Relaxed crystal structures

Na2BaHgSb2 (Pmc21), relaxed in r2SCAN+rVV10:
{"group": "Pmc2_1", "cell": {"a": 4.865, "b": 9.001, "c": 8.432}, "sites": [["Na", "2a", 0, 0.1658, 0], ["Na", "2b", 0.5, 0.0658, 0.3245], ["Ba", "2a", 0, 0.4395, 0.3705], ["Hg", "2b", 0.5, 0.315, 0.7046], ["Sb", "2a", 0, 0.1496, 0.6343], ["Sb", "2b", 0.5, 0.3644, 0.0839]]}
